Relaxed structures from a DFT study of interstitial H in amorphous In-Ga oxide (In:Ga = 2:1)

They can include metastable forms and reference structures, such as a clean host or a free molecule. Learned potentials proposed many of the starting structures, and made any amorphous part.

A periodic cell (Ga24HIn48O108, charge +1), relaxed in r2SCAN:
181
Lattice="13.109 0 0 0 13.109 0 0 0 13.109" pbc="T T T"
In 7.859 6.228 0.003
O 5.661 6.887 0.017
In 10.455 1.135 0.116
O 6.333 0.943 0.159
O 1.581 9.822 0.221
In 3.678 10.231 0.201
In 0.3 11.433 0.428
O 8.904 12.68 0.508
In 4.316 0.868 0.644
O 1.047 5.018 0.565
O 8.765 2.189 0.799
O 4.246 3.028 0.79
O 7.119 4.291 0.825
O 3.448 12.148 0.949
O 1.024 2.101 1.011
O 11.43 7.49 1
Ga 10.614 9.172 0.975
O 10.863 4.651 1.067
In 7.067 9.78 1.204
In 0.564 7.202 1.395
In 12.781 3.797 1.532
In 2.758 4.566 1.683
O 4.869 9.449 1.694
O 11.932 10.314 1.653
In 9.067 3.958 1.824
O 9.16 10.07 1.795
In 7.489 0.5 1.893
Ga 5.718 3.712 1.915
O 2.637 6.819 1.979
In 4.738 7.346 2.034
O 6.44 11.707 2.038
In 10.339 11.916 2.012
O 8.874 6.083 2.117
O 11.26 0.685 2.172
O 0.911 12.315 2.226
O 4.636 5.131 2.401
Ga 10.807 6.438 2.511
O 6.733 7.867 2.502
Ga 2.699 12.435 2.626
In 0.212 1.144 2.672
O 12.672 5.789 2.654
O 3.682 0.904 2.818
O 6.313 2.253 2.962
O 0.75 8.551 2.978
O 1.635 3.644 3.159
O 12.088 2.905 3.337
O 10.357 8.246 3.3
O 8.858 0.072 3.444
Ga 7.63 6.608 3.457
O 9.224 3.214 3.668
In 12.524 9.913 3.702
In 5.455 10.827 3.663
O 6.665 5.006 3.765
Ga 9.355 9.791 3.773
O 3.348 11.168 3.782
In 10.406 1.587 3.992
In 2.168 7.402 3.96
O 10.743 11.058 3.995
O 7.637 10.443 4.211
O 10.682 5.76 4.302
O 4.253 7.103 4.277
O 1.108 0.99 4.51
In 4.895 1.29 4.49
In 12.537 4.683 4.498
Ga 4.875 5.32 4.473
Ga 2.144 2.681 4.688
In 7.496 3.286 4.672
O 3.863 3.842 4.862
O 0.585 11.302 4.884
O 5.825 12.571 4.992
O 7.816 7.165 5.193
Ga 2.302 10.732 5.249
O 1.079 6.226 5.274
In 7.992 12.407 5.269
In 10.373 7.49 5.362
O 2.396 8.887 5.495
O 11.562 0.915 5.603
O 12.126 8.798 5.586
O 5.26 9.696 5.55
O 9.434 9.341 5.688
O 0.884 3.564 5.804
Ga 0.081 12.934 5.751
O 8.795 1.463 5.879
O 3.324 1.676 5.901
O 6.077 2.39 5.891
In 7.363 9.248 6.021
O 11.387 3.9 6.184
O 5.313 5.752 6.298
O 7.984 4.465 6.378
In 4.436 7.902 6.388
In 0.749 8.065 6.623
In 11.037 10.46 6.574
Ga 7.098 6.109 6.75
O 2.977 11.609 6.721
O 9.574 11.978 6.663
Ga 1.24 5.063 6.849
Ga 10.134 0.573 6.992
In 4.299 3.401 6.983
O 7.159 11.19 7.017
In 5.108 11.516 7.001
In 12.556 2.48 7.07
In 9.89 4.714 7.233
O 9.632 6.835 7.18
O 12.299 11.977 7.175
O 0.811 0.855 7.253
O 6.519 7.913 7.415
In 7.518 2.347 7.494
O 2.904 4.924 7.594
O 0.11 6.36 7.594
In 2.867 0.505 7.671
O 0.718 9.735 7.795
O 3.033 7.736 7.936
O 4.942 0.299 8.044
O 11.192 1.355 8.323
O 8.53 0.622 8.391
O 10.723 9.357 8.352
O 5.843 3.216 8.475
O 0.392 3.858 8.476
O 4.543 10.198 8.586
O 8.909 3.427 8.691
In 2.513 10.217 8.717
O 3.134 2.347 8.765
O 7.142 5.825 8.757
Ga 10.274 7.583 8.775
Ga 3.04 6.193 8.933
In 8.031 11.712 8.852
In 12.949 12.96 8.953
O 10.65 5.505 9.084
Ga 6.995 7.779 9.252
O 2.09 12.328 9.331
In 12.536 9.577 9.441
Ga 1.55 2.846 9.5
In 12.716 5.641 9.457
O 7.433 9.719 9.526
Ga 6.012 4.597 9.766
In 5.44 1.138 9.93
In 9.595 1.814 9.874
O 4.458 5.633 10.024
O 8.808 7.553 9.969
O 11.852 7.639 9.967
O 0.44 1.495 10.09
O 1.621 6.086 10.137
In 8.91 5.202 10.181
O 12.122 11.473 10.155
O 6.346 12.274 10.162
O 1.32 9.519 10.346
In 5.509 10.244 10.466
O 5.714 8.01 10.589
O 9.123 11.45 10.794
O 7.667 1.351 10.886
O 5.547 3.044 11.003
Ga 2.689 12.557 11.11
O 10.684 0.698 11.176
O 1.739 3.463 11.303
O 7.165 4.989 11.312
In 8.589 9.371 11.324
Ga 10.827 11.967 11.325
O 9.543 3.413 11.379
O 3.773 11.071 11.391
O 3.781 0.972 11.531
O 12.379 5.193 11.52
Ga 4.487 6.836 11.571
In 3.756 3.442 11.834
Ga 1.398 5.432 11.894
Ga 1.712 8.676 11.86
In 11.45 7.231 11.979
In 7.481 12.571 11.984
O 9.755 5.934 12.094
O 3.483 8.301 12.127
In 0.519 1.679 12.154
O 10.58 9.243 12.2
O 1.201 12.78 12.17
In 7.414 2.882 12.259
Ga 10.919 4.266 12.297
O 6.786 10.563 12.317
O 3.335 5.443 12.423
O 0.593 7.315 12.4
O 11.873 2.673 12.84
H 6.099 7.738 12.902
O 7.96 8.272 13.005
O 11.501 12.203 13.04

A periodic cell (Ga24HIn48O108, charge +1), relaxed in HSE06:
181
Lattice="13.109 0 0 0 13.109 0 0 0 13.109" pbc="T T T"
O 5.648 6.864 0.017
In 10.459 1.13 0.114
O 6.345 0.91 0.178
O 1.575 9.848 0.205
In 3.665 10.221 0.199
In 0.308 11.455 0.43
O 8.918 12.684 0.527
In 4.332 0.855 0.628
O 1.053 4.988 0.566
O 8.772 2.195 0.764
O 4.243 3.01 0.773
O 7.119 4.281 0.817
O 3.474 12.141 0.941
O 0.979 2.103 1.007
O 10.843 4.609 1.031
O 11.422 7.477 1.014
Ga 10.618 9.164 0.996
In 7.049 9.761 1.207
In 0.549 7.159 1.411
In 12.752 3.785 1.506
O 11.933 10.323 1.648
In 2.747 4.553 1.705
O 4.864 9.416 1.652
In 9.063 3.943 1.815
O 9.154 10.064 1.792
In 7.491 0.479 1.9
Ga 5.708 3.697 1.898
O 2.62 6.796 1.995
In 4.727 7.331 2.03
In 10.347 11.909 2
O 8.874 6.062 2.128
O 6.45 11.677 2.066
O 11.264 0.674 2.171
O 0.94 12.339 2.211
O 4.627 5.107 2.402
Ga 10.791 6.447 2.53
O 6.716 7.855 2.502
O 12.644 5.746 2.638
Ga 2.729 12.427 2.613
In 0.218 1.151 2.674
O 3.723 0.881 2.813
O 6.312 2.263 2.96
O 0.718 8.521 2.978
O 1.663 3.603 3.164
O 12.081 2.906 3.321
O 10.325 8.245 3.301
O 8.848 0.085 3.451
Ga 7.626 6.615 3.459
O 9.204 3.189 3.651
In 12.533 9.926 3.698
In 5.473 10.847 3.701
O 6.653 5.027 3.784
Ga 9.352 9.805 3.773
O 3.366 11.161 3.778
In 10.405 1.581 3.976
In 2.159 7.411 3.962
O 10.748 11.057 3.965
O 7.644 10.46 4.239
O 10.701 5.785 4.319
O 4.231 7.109 4.257
O 1.087 1.002 4.513
In 4.911 1.29 4.489
In 12.516 4.669 4.495
Ga 4.87 5.337 4.489
Ga 2.139 2.679 4.708
In 7.491 3.314 4.672
O 3.853 3.881 4.924
O 0.6 11.311 4.869
O 5.84 12.583 5.01
O 7.849 7.189 5.185
Ga 2.315 10.739 5.247
O 1.058 6.241 5.265
In 7.996 12.425 5.279
In 10.351 7.509 5.361
O 2.377 8.892 5.491
O 11.552 0.929 5.593
O 12.111 8.821 5.572
O 5.274 9.699 5.571
O 9.44 9.361 5.691
Ga 0.072 12.943 5.741
O 0.876 3.581 5.807
O 8.781 1.471 5.894
O 3.332 1.665 5.884
O 6.084 2.399 5.878
In 7.378 9.277 6.04
O 11.393 3.912 6.201
O 5.333 5.848 6.281
O 7.992 4.493 6.369
In 4.455 7.904 6.384
In 0.717 8.083 6.596
In 11.029 10.47 6.584
O 9.585 11.998 6.631
Ga 7.119 6.141 6.745
O 3.004 11.622 6.706
Ga 1.252 5.085 6.833
Ga 10.127 0.589 6.98
In 4.267 3.375 7.002
O 7.163 11.211 7.044
In 5.116 11.524 7.034
In 12.554 2.489 7.079
O 0.806 0.858 7.247
In 9.889 4.718 7.234
O 9.665 6.835 7.182
O 12.31 11.973 7.158
O 6.571 7.94 7.425
In 7.506 2.356 7.488
O 2.906 4.94 7.593
O 0.162 6.386 7.616
In 2.862 0.494 7.667
O 0.738 9.715 7.809
O 3.092 7.755 7.953
O 4.929 0.302 8.084
O 11.186 1.356 8.311
O 10.76 9.343 8.339
O 8.512 0.62 8.396
O 5.837 3.252 8.444
O 0.375 3.862 8.485
O 4.539 10.235 8.617
O 3.095 2.349 8.716
O 8.905 3.423 8.67
In 2.52 10.186 8.736
O 7.15 5.839 8.763
Ga 10.281 7.585 8.782
Ga 3.04 6.205 8.933
In 8.007 11.725 8.888
In 12.958 12.953 8.935
O 10.65 5.508 9.084
Ga 7.005 7.793 9.261
O 2.09 12.31 9.326
In 12.546 9.571 9.441
Ga 1.534 2.843 9.494
In 12.718 5.652 9.456
O 7.436 9.731 9.556
Ga 6.009 4.609 9.75
In 9.579 1.814 9.857
In 5.445 1.106 9.971
O 4.462 5.649 10.028
O 8.814 7.567 9.968
O 11.848 7.643 9.987
O 0.442 1.48 10.086
O 1.621 6.075 10.143
O 12.115 11.475 10.128
In 8.907 5.211 10.169
O 6.352 12.267 10.195
O 1.315 9.501 10.353
In 5.517 10.241 10.485
O 5.714 8.022 10.589
O 9.129 11.442 10.803
O 7.652 1.345 10.896
O 5.535 3.036 10.983
Ga 2.696 12.539 11.103
O 10.634 0.697 11.175
O 1.762 3.442 11.296
O 9.54 3.419 11.339
O 7.171 4.966 11.299
In 8.579 9.369 11.35
Ga 10.832 11.98 11.305
O 3.78 11.055 11.398
O 3.805 0.937 11.52
O 12.372 5.196 11.515
Ga 4.485 6.847 11.573
In 3.769 3.467 11.836
Ga 1.404 5.429 11.899
Ga 1.695 8.669 11.875
In 11.435 7.217 11.991
In 7.504 12.566 12.002
In 0.53 1.678 12.145
O 9.742 5.927 12.087
O 3.464 8.294 12.123
In 7.43 2.889 12.239
O 10.548 9.203 12.228
O 1.22 12.791 12.173
Ga 10.915 4.248 12.269
O 6.817 10.569 12.332
O 3.329 5.442 12.414
O 0.586 7.306 12.428
O 11.87 2.653 12.797
H 6.114 7.703 12.923
O 7.9 8.246 12.993
O 11.517 12.206 13.016
In 7.859 6.21 13.104

A periodic cell (Ga24HIn48O108, charge +1), relaxed in r2SCAN:
181
Lattice="13.109 0 0 0 13.109 0 0 0 13.109" pbc="T T T"
O 6.369 0.932 0.127
In 10.49 1.152 0.149
O 5.69 6.815 0.06
O 1.677 9.865 0.247
In 3.852 10.21 0.171
In 0.345 11.43 0.432
O 8.9 12.656 0.506
In 4.334 0.888 0.585
O 1.016 5.031 0.568
O 8.772 2.2 0.747
O 4.254 3.036 0.762
O 7.12 4.312 0.817
Ga 10.643 9.208 0.909
O 3.534 12.134 0.906
O 1.027 2.138 1.017
O 10.859 4.639 1.029
O 11.422 7.515 0.997
In 7.124 9.689 1.334
In 0.575 7.201 1.413
In 12.759 3.805 1.522
O 11.958 10.332 1.645
In 2.741 4.571 1.681
In 9.045 3.992 1.779
O 9.226 10.079 1.816
In 7.481 0.478 1.885
Ga 5.717 3.716 1.891
In 4.772 7.303 1.919
O 4.805 9.434 1.899
O 2.64 6.804 1.987
O 6.482 11.646 1.994
In 10.373 11.925 2.043
O 8.906 6.11 2.126
O 11.278 0.696 2.186
O 0.953 12.356 2.203
O 4.618 5.1 2.432
O 6.801 7.834 2.445
Ga 10.805 6.475 2.532
Ga 2.745 12.436 2.563
In 0.245 1.169 2.682
O 12.646 5.8 2.653
O 3.703 0.917 2.77
O 6.314 2.244 2.938
O 0.765 8.556 2.987
O 1.621 3.655 3.167
O 12.088 2.914 3.331
O 10.431 8.262 3.345
O 8.868 0.066 3.427
Ga 7.655 6.592 3.466
O 9.206 3.209 3.616
In 5.421 10.777 3.621
In 12.53 9.9 3.709
O 6.67 5.008 3.756
Ga 9.402 9.79 3.798
O 3.35 11.241 3.804
In 10.411 1.615 3.994
In 2.231 7.454 3.952
O 10.772 11.068 4.019
O 7.662 10.417 4.188
O 10.691 5.761 4.325
O 4.296 7.117 4.29
O 1.113 1.022 4.528
In 4.893 1.278 4.463
In 12.553 4.686 4.492
Ga 4.868 5.326 4.455
In 7.492 3.278 4.647
Ga 2.156 2.704 4.699
O 3.845 3.853 4.866
O 0.571 11.324 4.876
O 5.837 12.554 4.954
O 7.776 7.168 5.198
Ga 2.289 10.776 5.238
O 1.147 6.263 5.275
In 8 12.39 5.25
In 10.461 7.502 5.381
O 2.417 8.935 5.5
O 5.27 9.702 5.533
O 11.561 0.916 5.596
O 12.17 8.814 5.627
O 9.456 9.328 5.707
Ga 0.083 12.953 5.747
O 0.892 3.593 5.809
O 8.803 1.448 5.876
O 3.35 1.678 5.904
O 6.083 2.371 5.873
In 7.372 9.235 5.999
O 11.375 3.864 6.151
O 7.981 4.459 6.348
O 5.299 5.698 6.307
In 4.43 7.92 6.388
In 11.055 10.456 6.607
Ga 7.077 6.09 6.728
In 0.812 8.068 6.657
O 2.966 11.647 6.714
O 9.573 11.963 6.655
Ga 1.279 5.095 6.832
In 5.096 11.508 6.926
Ga 10.152 0.553 6.977
In 4.326 3.437 6.963
O 7.15 11.177 7.017
In 12.567 2.493 7.073
In 9.887 4.706 7.192
O 9.656 6.827 7.152
O 12.292 12.001 7.175
O 0.817 0.872 7.251
O 6.495 7.92 7.4
In 7.515 2.327 7.481
O 2.905 4.899 7.645
O 0.091 6.348 7.567
In 2.885 0.519 7.666
O 0.699 9.742 7.828
O 3.004 7.697 7.912
O 4.962 0.228 8.11
O 11.189 1.357 8.32
O 8.529 0.594 8.399
O 10.702 9.363 8.399
O 5.846 3.209 8.469
O 0.395 3.845 8.485
O 4.508 10.161 8.491
O 8.905 3.433 8.648
O 7.137 5.828 8.726
Ga 10.326 7.544 8.731
In 2.481 10.264 8.749
O 3.152 2.325 8.788
In 8.005 11.705 8.853
In 12.963 12.966 8.947
Ga 3.056 6.189 8.972
O 10.656 5.488 9.056
Ga 6.981 7.764 9.222
O 2.054 12.353 9.317
In 12.728 5.619 9.442
Ga 1.559 2.836 9.503
In 12.528 9.569 9.491
O 7.433 9.73 9.566
In 9.62 1.855 9.828
Ga 6.009 4.603 9.753
O 8.823 7.542 9.893
In 5.406 1.165 9.95
O 11.859 7.612 9.956
O 0.413 1.507 10.099
O 4.456 5.623 10.085
O 1.61 6.084 10.138
O 12.085 11.494 10.138
In 8.919 5.222 10.173
O 6.387 12.234 10.328
O 1.31 9.515 10.375
In 5.431 10.245 10.351
O 5.713 8.009 10.543
O 7.619 1.473 10.79
O 9.099 11.399 10.878
O 5.525 3.067 11.009
Ga 2.675 12.553 11.101
O 10.462 0.646 11.217
In 8.825 9.283 11.172
O 9.557 3.443 11.334
O 1.749 3.47 11.301
O 7.164 5.007 11.27
O 3.686 11.029 11.285
Ga 10.836 11.95 11.363
O 3.789 0.947 11.51
O 12.366 5.207 11.515
Ga 4.59 6.85 11.672
In 3.762 3.544 11.827
Ga 1.402 5.478 11.909
Ga 1.759 8.715 11.904
In 7.658 12.79 11.916
In 11.489 7.2 11.989
O 9.705 5.991 12.097
O 10.765 9.295 12.124
In 0.564 1.705 12.161
In 7.421 2.971 12.23
O 3.518 8.298 12.155
O 1.206 12.801 12.173
Ga 10.911 4.273 12.282
H 6.134 9.059 12.314
O 0.616 7.342 12.416
O 3.292 5.481 12.47
O 6.037 10.017 12.502
O 11.881 2.667 12.79
O 8.187 8.462 12.977
O 11.54 12.243 13.048
In 7.745 6.403 13.097

A periodic cell (Ga24HIn48O108, charge +1), relaxed in HSE06:
181
Lattice="13.109 0 0 0 13.109 0 0 0 13.109" pbc="T T T"
O 5.631 6.725 0.04
O 6.455 0.91 0.084
In 3.887 10.181 0.119
In 10.513 1.074 0.164
O 1.711 9.897 0.292
In 0.358 11.441 0.396
In 4.433 0.88 0.509
O 0.956 5.052 0.624
O 8.933 12.576 0.552
O 8.795 2.166 0.695
O 4.301 3.021 0.712
O 7.175 4.32 0.83
O 3.649 12.118 0.81
O 10.966 4.322 0.877
Ga 10.695 9.199 0.944
O 0.763 2.094 0.994
O 11.409 7.479 1.106
In 7.125 9.674 1.318
In 0.51 7.106 1.509
In 2.765 4.654 1.635
In 12.826 3.805 1.681
In 9.132 3.953 1.721
O 11.932 10.415 1.653
In 7.492 0.442 1.856
Ga 5.732 3.713 1.866
In 4.811 7.289 1.911
O 4.88 9.405 1.866
O 9.239 9.972 1.878
O 2.626 6.841 1.999
O 6.528 11.611 2.025
In 10.287 11.884 2.119
O 1.037 12.362 2.131
O 11.254 0.617 2.198
O 9.035 6.01 2.286
O 6.894 7.702 2.305
O 4.622 5.087 2.418
Ga 2.832 12.412 2.442
O 3.782 0.879 2.693
In 0.2 1.073 2.681
Ga 10.792 6.557 2.745
O 12.526 5.72 2.791
O 6.318 2.248 2.914
O 1.647 3.613 3.049
O 0.698 8.542 2.998
O 8.84 0.03 3.438
O 12.018 2.835 3.377
Ga 7.669 6.557 3.494
O 10.532 8.287 3.497
O 9.192 3.171 3.582
In 5.453 10.782 3.635
In 12.546 9.95 3.738
O 3.381 11.21 3.698
O 6.625 5.024 3.782
In 2.329 7.661 3.911
Ga 9.416 9.763 3.871
In 10.35 1.55 4.016
O 10.766 11.063 4.065
O 4.368 7.205 4.203
O 7.692 10.415 4.233
In 4.89 1.258 4.431
O 1.047 1.105 4.52
Ga 4.826 5.391 4.457
In 7.476 3.303 4.608
In 12.264 4.516 4.599
O 10.663 5.825 4.569
Ga 2.098 2.787 4.669
O 0.607 11.408 4.809
O 3.693 4.03 4.939
O 5.851 12.568 4.939
O 7.713 7.208 5.198
Ga 2.336 10.895 5.187
O 1.426 6.512 5.345
In 7.99 12.392 5.292
O 2.48 9.074 5.501
O 5.293 9.728 5.535
O 11.495 0.87 5.618
In 10.604 7.597 5.56
O 12.253 8.919 5.699
Ga 0.068 13.006 5.73
O 3.332 1.747 5.818
O 6.048 2.415 5.816
O 0.796 3.723 5.769
O 9.471 9.348 5.78
O 8.748 1.394 5.863
In 7.374 9.243 6.025
O 11.208 3.689 6.239
O 7.932 4.493 6.317
O 5.239 5.817 6.295
In 4.436 7.968 6.396
O 3.057 11.833 6.567
Ga 1.358 5.24 6.685
Ga 7.028 6.125 6.717
In 0.921 8.149 6.697
In 11.064 10.501 6.67
O 9.562 11.96 6.803
In 5.099 11.54 6.938
Ga 10.103 0.592 7.015
In 4.263 3.469 6.95
O 7.139 11.202 7.01
O 12.386 11.977 7.146
O 0.817 0.92 7.219
In 12.551 2.51 7.194
In 9.808 4.746 7.209
O 9.636 6.854 7.197
O 6.477 7.956 7.408
In 7.454 2.361 7.455
O 0.088 6.367 7.504
In 2.91 0.566 7.62
O 2.842 4.91 7.689
O 3.024 7.724 7.946
O 0.795 9.736 7.959
O 4.978 0.271 8.124
O 8.477 0.641 8.389
O 11.16 1.33 8.375
O 5.806 3.296 8.4
O 10.772 9.315 8.398
O 4.508 10.2 8.484
O 8.847 3.453 8.617
O 0.31 3.812 8.585
O 3.115 2.364 8.698
O 7.105 5.864 8.718
Ga 10.328 7.526 8.785
In 8.076 11.693 8.809
In 13.081 12.89 8.897
Ga 3.018 6.204 8.993
In 2.535 10.192 8.979
O 10.642 5.488 9.069
Ga 6.968 7.779 9.219
O 2.112 12.322 9.274
In 12.731 5.645 9.397
Ga 1.558 2.833 9.5
In 12.537 9.527 9.54
O 7.453 9.71 9.524
Ga 5.987 4.626 9.732
In 9.581 1.893 9.8
O 8.813 7.53 9.912
In 5.473 1.147 9.965
O 0.524 1.406 10.05
O 11.838 7.584 10.028
O 4.424 5.655 10.115
O 12.076 11.5 10.066
In 8.918 5.256 10.22
O 1.579 6.094 10.168
In 5.516 10.299 10.314
O 6.512 12.236 10.319
O 5.707 8.042 10.546
O 1.252 9.495 10.511
O 7.519 1.571 10.723
O 9.158 11.263 10.805
O 5.474 3.105 10.962
Ga 2.743 12.54 11.057
In 8.832 9.237 11.181
O 3.674 10.951 11.169
O 9.956 0.503 11.269
O 1.758 3.423 11.313
O 9.543 3.47 11.267
O 7.143 5 11.251
Ga 10.828 11.956 11.28
O 3.881 0.881 11.461
O 12.373 5.174 11.491
Ga 4.581 6.887 11.646
In 3.761 3.603 11.817
In 7.861 12.877 11.824
Ga 1.327 5.464 11.934
Ga 1.706 8.67 12.025
In 0.603 1.624 12.111
In 11.432 7.107 12.068
In 7.411 2.999 12.213
Ga 11.046 4.038 12.166
O 9.62 6.009 12.168
O 3.478 8.273 12.179
O 10.753 9.196 12.185
O 1.322 12.78 12.177
O 11.809 2.357 12.317
H 6.146 9.104 12.274
O 3.204 5.462 12.519
O 0.554 7.315 12.508
O 6.008 10.048 12.474
O 8.074 8.47 12.93
O 11.64 12.303 12.886
In 7.689 6.412 13.084

A periodic cell (Ga24HIn48O108, charge +1), relaxed in r2SCAN:
181
Lattice="13.109 0 0 0 13.109 0 0 0 13.109" pbc="T T T"
O 6.358 0.958 0.107
In 10.474 1.124 0.098
O 5.638 6.671 0.092
O 8.09 8.329 0.091
O 1.607 9.825 0.242
In 3.715 10.189 0.214
In 0.3 11.418 0.422
O 8.901 12.66 0.492
In 4.341 0.859 0.604
O 0.978 5.035 0.585
O 8.781 2.184 0.765
O 4.256 3.015 0.761
O 7.128 4.287 0.797
O 3.507 12.117 0.93
O 1.038 2.119 1.001
O 10.862 4.617 0.998
O 11.386 7.498 1.026
Ga 10.568 9.178 0.961
In 7.094 10.032 1.098
In 0.525 7.179 1.417
In 12.743 3.783 1.522
In 2.736 4.558 1.642
O 11.912 10.314 1.647
O 5.013 9.421 1.692
In 9.058 3.995 1.754
H 7.397 7.742 1.769
O 9.158 10.11 1.835
In 7.519 0.564 1.862
Ga 5.718 3.71 1.883
In 4.741 7.274 1.891
O 2.622 6.813 1.958
O 6.416 11.804 2.046
In 10.356 11.933 2.027
O 11.285 0.694 2.156
O 0.935 12.32 2.202
O 8.939 6.064 2.254
O 4.606 5.076 2.439
Ga 10.796 6.496 2.608
O 6.834 7.712 2.567
Ga 2.725 12.418 2.586
In 0.244 1.151 2.659
O 12.606 5.787 2.685
O 3.685 0.895 2.786
O 6.31 2.236 2.932
O 0.743 8.537 2.991
O 1.629 3.65 3.149
O 12.095 2.909 3.339
O 8.874 0.079 3.426
O 10.39 8.28 3.359
O 9.217 3.217 3.603
Ga 7.731 6.433 3.613
In 12.525 9.917 3.697
In 5.468 10.82 3.659
O 3.358 11.141 3.743
O 6.646 4.942 3.794
Ga 9.364 9.811 3.798
In 2.224 7.43 3.938
In 10.424 1.613 3.97
O 10.755 11.076 4.018
O 4.32 7.142 4.194
O 7.63 10.437 4.202
O 10.701 5.803 4.427
O 1.095 1.014 4.513
In 4.886 1.271 4.468
In 12.532 4.676 4.518
Ga 4.849 5.332 4.457
Ga 2.138 2.71 4.687
In 7.514 3.217 4.657
O 3.798 3.9 4.917
O 0.601 11.316 4.861
O 5.827 12.566 4.979
Ga 2.315 10.745 5.228
O 1.153 6.261 5.283
O 7.781 7.166 5.259
In 7.996 12.418 5.252
In 10.443 7.552 5.443
O 2.432 8.901 5.493
O 5.267 9.703 5.545
O 11.549 0.908 5.591
O 12.162 8.841 5.613
O 9.43 9.367 5.711
Ga 0.083 12.947 5.735
O 8.775 1.474 5.846
O 0.882 3.594 5.815
O 3.319 1.673 5.874
O 6.057 2.382 5.871
In 7.359 9.256 6.041
O 11.352 3.839 6.161
O 7.966 4.469 6.349
O 5.277 5.797 6.284
In 4.436 7.915 6.383
In 0.79 8.069 6.625
In 11.048 10.486 6.594
O 2.989 11.624 6.694
O 9.572 11.993 6.678
Ga 1.275 5.093 6.849
Ga 7.06 6.103 6.773
Ga 10.127 0.6 6.97
In 4.269 3.399 6.98
O 7.161 11.206 6.997
In 5.112 11.528 6.986
In 12.563 2.489 7.088
O 0.815 0.865 7.245
In 9.884 4.744 7.18
O 9.611 6.867 7.206
O 12.329 11.981 7.165
O 6.488 7.938 7.431
In 7.498 2.365 7.484
O 0.091 6.361 7.569
In 2.865 0.5 7.651
O 2.906 4.935 7.66
O 0.732 9.727 7.814
O 4.94 0.311 8.022
O 3.033 7.748 7.952
O 11.196 1.349 8.313
O 8.527 0.645 8.357
O 5.824 3.253 8.442
O 10.743 9.356 8.359
O 0.387 3.862 8.488
O 4.555 10.201 8.564
O 3.13 2.337 8.749
O 8.916 3.44 8.651
O 7.126 5.839 8.742
In 2.528 10.188 8.731
Ga 10.27 7.592 8.801
In 8.063 11.719 8.816
In 12.974 12.944 8.944
Ga 3.046 6.222 8.989
O 10.655 5.506 9.053
Ga 6.998 7.798 9.247
O 2.107 12.303 9.324
In 12.715 5.652 9.448
Ga 1.551 2.845 9.497
In 12.556 9.552 9.464
O 7.459 9.731 9.506
Ga 5.977 4.611 9.741
In 9.61 1.824 9.836
In 5.405 1.135 9.916
O 8.794 7.557 9.995
O 11.833 7.633 9.996
O 0.453 1.478 10.081
In 8.921 5.171 10.139
O 4.456 5.668 10.102
O 6.364 12.292 10.119
O 1.599 6.106 10.155
O 12.154 11.461 10.154
O 1.346 9.483 10.367
In 5.534 10.265 10.429
O 5.77 8.034 10.629
O 7.664 1.393 10.826
O 9.145 11.451 10.757
O 5.516 3.038 10.974
Ga 2.706 12.517 11.107
O 10.648 0.681 11.157
O 7.155 4.951 11.239
O 9.549 3.406 11.339
O 1.736 3.458 11.297
In 8.588 9.374 11.338
Ga 10.845 11.958 11.305
O 3.798 11.03 11.389
O 3.792 0.928 11.511
O 12.351 5.202 11.508
Ga 4.59 6.87 11.685
In 3.756 3.505 11.827
Ga 1.365 5.445 11.912
Ga 1.721 8.655 11.897
In 7.541 12.633 11.906
In 11.399 7.207 12.008
In 0.554 1.664 12.146
O 9.675 5.936 12.082
In 7.398 2.88 12.238
O 3.494 8.282 12.207
O 10.579 9.259 12.187
O 6.854 10.612 12.23
O 1.225 12.76 12.172
Ga 10.918 4.235 12.264
O 0.561 7.324 12.423
O 3.256 5.438 12.477
O 11.892 2.643 12.794
In 7.668 6.3 12.884
O 11.514 12.206 13.021
